Relaxed crystal structures

Sr16CuCr7Sb8O48 (I4/m), relaxed in r2SCAN+U:
{"group": "I4/m", "cell": {"a": 11.082, "c": 15.946}, "sites": [["Sr", "16i", 0.0003, 0.2483, 0.1245], ["Sr", "16i", 0.0001, 0.7495, 0.3747], ["Cu", "2a", 0, 0, 0], ["Cr", "2b", 0, 0, 0.5], ["Cr", "4c", 0, 0.5, 0], ["Cr", "8f", 0.25, 0.25, 0.25], ["Sb", "4d", 0, 0.5, 0.25], ["Sb", "4e", 0, 0, 0.2505], ["Sb", "8h", 0.2501, 0.2504, 0], ["O", "4e", 0, 0, 0.1265], ["O", "4e", 0, 0, 0.3744], ["O", "8g", 0, 0.5, 0.1257], ["O", "8h", 0.1063, 0.3555, 0], ["O", "8h", 0.1059, 0.8532, 0], ["O", "8h", 0.1446, 0.606, 0], ["O", "8h", 0.3553, 0.3935, 0], ["O", "16i", 0.1055, 0.1436, 0.2505], ["O", "16i", 0.1052, 0.6436, 0.2496], ["O", "16i", 0.2493, 0.75, 0.3756]]}

Sr16Cr7TiSb8O48 (I4/m), relaxed in r2SCAN+U:
{"group": "I4/m", "cell": {"a": 11.124, "c": 15.953}, "sites": [["Sr", "16i", 0.0003, 0.2498, 0.1248], ["Sr", "16i", 0.0001, 0.7463, 0.3734], ["Cr", "2a", 0, 0, 0], ["Cr", "4c", 0, 0.5, 0], ["Cr", "8f", 0.25, 0.25, 0.25], ["Ti", "2b", 0, 0, 0.5], ["Sb", "4d", 0, 0.5, 0.25], ["Sb", "4e", 0, 0, 0.2497], ["Sb", "8h", 0.2497, 0.2497, 0], ["O", "4e", 0, 0, 0.1259], ["O", "4e", 0, 0, 0.3763], ["O", "8g", 0, 0.5, 0.1258], ["O", "8h", 0.1069, 0.8556, 0], ["O", "8h", 0.1081, 0.3564, 0], ["O", "8h", 0.1455, 0.6068, 0], ["O", "8h", 0.358, 0.3947, 0], ["O", "16i", 0.1057, 0.1422, 0.2509], ["O", "16i", 0.1068, 0.6419, 0.2492], ["O", "16i", 0.2486, 0.7503, 0.376]]}

Sr16MnCr7Sb8O48 (I4/m), relaxed in r2SCAN+U:
{"group": "I4/m", "cell": {"a": 11.074, "c": 16.002}, "sites": [["Sr", "16i", 0.0008, 0.2487, 0.1266], ["Sr", "16i", 0.0006, 0.7493, 0.3756], ["Mn", "2a", 0, 0, 0], ["Cr", "2b", 0, 0, 0.5], ["Cr", "4c", 0, 0.5, 0], ["Cr", "8f", 0.25, 0.25, 0.25], ["Sb", "4d", 0, 0.5, 0.25], ["Sb", "4e", 0, 0, 0.2531], ["Sb", "8h", 0.2487, 0.7509, 0], ["O", "4e", 0, 0, 0.1318], ["O", "4e", 0, 0, 0.3762], ["O", "8g", 0, 0.5, 0.1258], ["O", "8h", 0.1036, 0.8568, 0], ["O", "8h", 0.1061, 0.3543, 0], ["O", "8h", 0.1441, 0.6071, 0], ["O", "8h", 0.3551, 0.3919, 0], ["O", "16i", 0.1051, 0.6435, 0.2505], ["O", "16i", 0.106, 0.1439, 0.2539], ["O", "16i", 0.2468, 0.7528, 0.1239]]}

Sr16MnCr7Sb8O48 (I4/m), relaxed in HSE06:
{"group": "I4/m", "cell": {"a": 11.051, "c": 15.949}, "sites": [["Sr", "16i", 0.0008, 0.2485, 0.1266], ["Sr", "16i", 0.0006, 0.7492, 0.3757], ["Mn", "2a", 0, 0, 0], ["Cr", "2b", 0, 0, 0.5], ["Cr", "4c", 0, 0.5, 0], ["Cr", "8f", 0.25, 0.25, 0.25], ["Sb", "4d", 0, 0.5, 0.25], ["Sb", "4e", 0, 0, 0.2534], ["Sb", "8h", 0.2486, 0.751, 0], ["O", "4e", 0, 0, 0.1322], ["O", "4e", 0, 0, 0.3764], ["O", "8g", 0, 0.5, 0.1258], ["O", "8h", 0.1043, 0.8581, 0], ["O", "8h", 0.1068, 0.355, 0], ["O", "8h", 0.1435, 0.608, 0], ["O", "8h", 0.3556, 0.3911, 0], ["O", "16i", 0.1057, 0.6429, 0.2505], ["O", "16i", 0.1065, 0.1434, 0.2541], ["O", "16i", 0.2466, 0.7532, 0.1239]]}

Sr16ZnCr7Sb8O48 (I4/m), relaxed in r2SCAN+U:
{"group": "I4/m", "cell": {"a": 11.106, "c": 15.911}, "sites": [["Sr", "16i", 0.0002, 0.2459, 0.1233], ["Sr", "16i", 0.0002, 0.7495, 0.3743], ["Zn", "2a", 0, 0, 0], ["Cr", "2b", 0, 0, 0.5], ["Cr", "4c", 0, 0.5, 0], ["Cr", "8f", 0.25, 0.25, 0.25], ["Sb", "4d", 0, 0.5, 0.25], ["Sb", "4e", 0, 0, 0.251], ["Sb", "8h", 0.2512, 0.2514, 0], ["O", "4e", 0, 0, 0.1292], ["O", "4e", 0, 0, 0.375], ["O", "8g", 0, 0.5, 0.1253], ["O", "8h", 0.1074, 0.3579, 0], ["O", "8h", 0.1128, 0.8539, 0], ["O", "8h", 0.1449, 0.6053, 0], ["O", "8h", 0.3559, 0.394, 0], ["O", "16i", 0.1058, 0.643, 0.2489], ["O", "16i", 0.1067, 0.1431, 0.251], ["O", "16i", 0.2478, 0.7505, 0.3749]]}

Sr16FeCr7Sb8O48 (I4/m), relaxed in r2SCAN+U:
{"group": "I4/m", "cell": {"a": 11.101, "c": 15.932}, "sites": [["Sr", "16i", 0, 0.2503, 0.1251], ["Sr", "16i", 0, 0.7498, 0.3749], ["Fe", "2a", 0, 0, 0], ["Cr", "2b", 0, 0, 0.5], ["Cr", "4c", 0, 0.5, 0], ["Cr", "8f", 0.25, 0.25, 0.25], ["Sb", "4d", 0, 0.5, 0.25], ["Sb", "4e", 0, 0, 0.2505], ["Sb", "8h", 0.2505, 0.2506, 0], ["O", "4e", 0, 0, 0.1265], ["O", "4e", 0, 0, 0.3745], ["O", "8g", 0, 0.5, 0.1257], ["O", "8h", 0.107, 0.3558, 0], ["O", "8h", 0.1086, 0.8558, 0], ["O", "8h", 0.1445, 0.6066, 0], ["O", "8h", 0.3556, 0.3934, 0], ["O", "16i", 0.1058, 0.1429, 0.2501], ["O", "16i", 0.1058, 0.6428, 0.25], ["O", "16i", 0.2498, 0.7501, 0.3757]]}

Sr16Cr7RhSb8O48 (I4/m), relaxed in r2SCAN+U:
{"group": "I4/m", "cell": {"a": 11.094, "c": 15.966}, "sites": [["Sr", "16i", 0.0003, 0.2504, 0.1251], ["Sr", "16i", 0.0007, 0.7502, 0.3742], ["Cr", "2a", 0, 0, 0], ["Cr", "4c", 0, 0.5, 0], ["Cr", "8f", 0.25, 0.25, 0.25], ["Rh", "2b", 0, 0, 0.5], ["Sb", "4d", 0, 0.5, 0.25], ["Sb", "4e", 0, 0, 0.2486], ["Sb", "8h", 0.2491, 0.7504, 0], ["O", "4e", 0, 0, 0.125], ["O", "4e", 0, 0, 0.3719], ["O", "8g", 0, 0.5, 0.1258], ["O", "8h", 0.1046, 0.6464, 0], ["O", "8h", 0.1058, 0.1452, 0], ["O", "8h", 0.1461, 0.394, 0], ["O", "8h", 0.3471, 0.6022, 0], ["O", "16i", 0.1059, 0.3573, 0.25], ["O", "16i", 0.1059, 0.8573, 0.249], ["O", "16i", 0.2498, 0.75, 0.3757]]}

Sr16ScCr7Sb8O48 (I4/m), relaxed in r2SCAN+U:
{"group": "I4/m", "cell": {"a": 11.122, "c": 15.963}, "sites": [["Sr", "16i", 0.0003, 0.2501, 0.3747], ["Sr", "16i", 0.0003, 0.7479, 0.1261], ["Sc", "2a", 0, 0, 0], ["Cr", "2b", 0, 0, 0.5], ["Cr", "4c", 0, 0.5, 0], ["Cr", "8f", 0.25, 0.25, 0.25], ["Sb", "4d", 0, 0.5, 0.25], ["Sb", "4e", 0, 0, 0.2513], ["Sb", "8h", 0.2513, 0.2519, 0], ["O", "4e", 0, 0, 0.1288], ["O", "4e", 0, 0, 0.3748], ["O", "8g", 0, 0.5, 0.1259], ["O", "8h", 0.1068, 0.6449, 0], ["O", "8h", 0.1096, 0.1487, 0], ["O", "8h", 0.1461, 0.3955, 0], ["O", "8h", 0.3553, 0.6054, 0], ["O", "16i", 0.1063, 0.358, 0.2502], ["O", "16i", 0.1062, 0.8572, 0.2505], ["O", "16i", 0.2493, 0.2493, 0.3756]]}
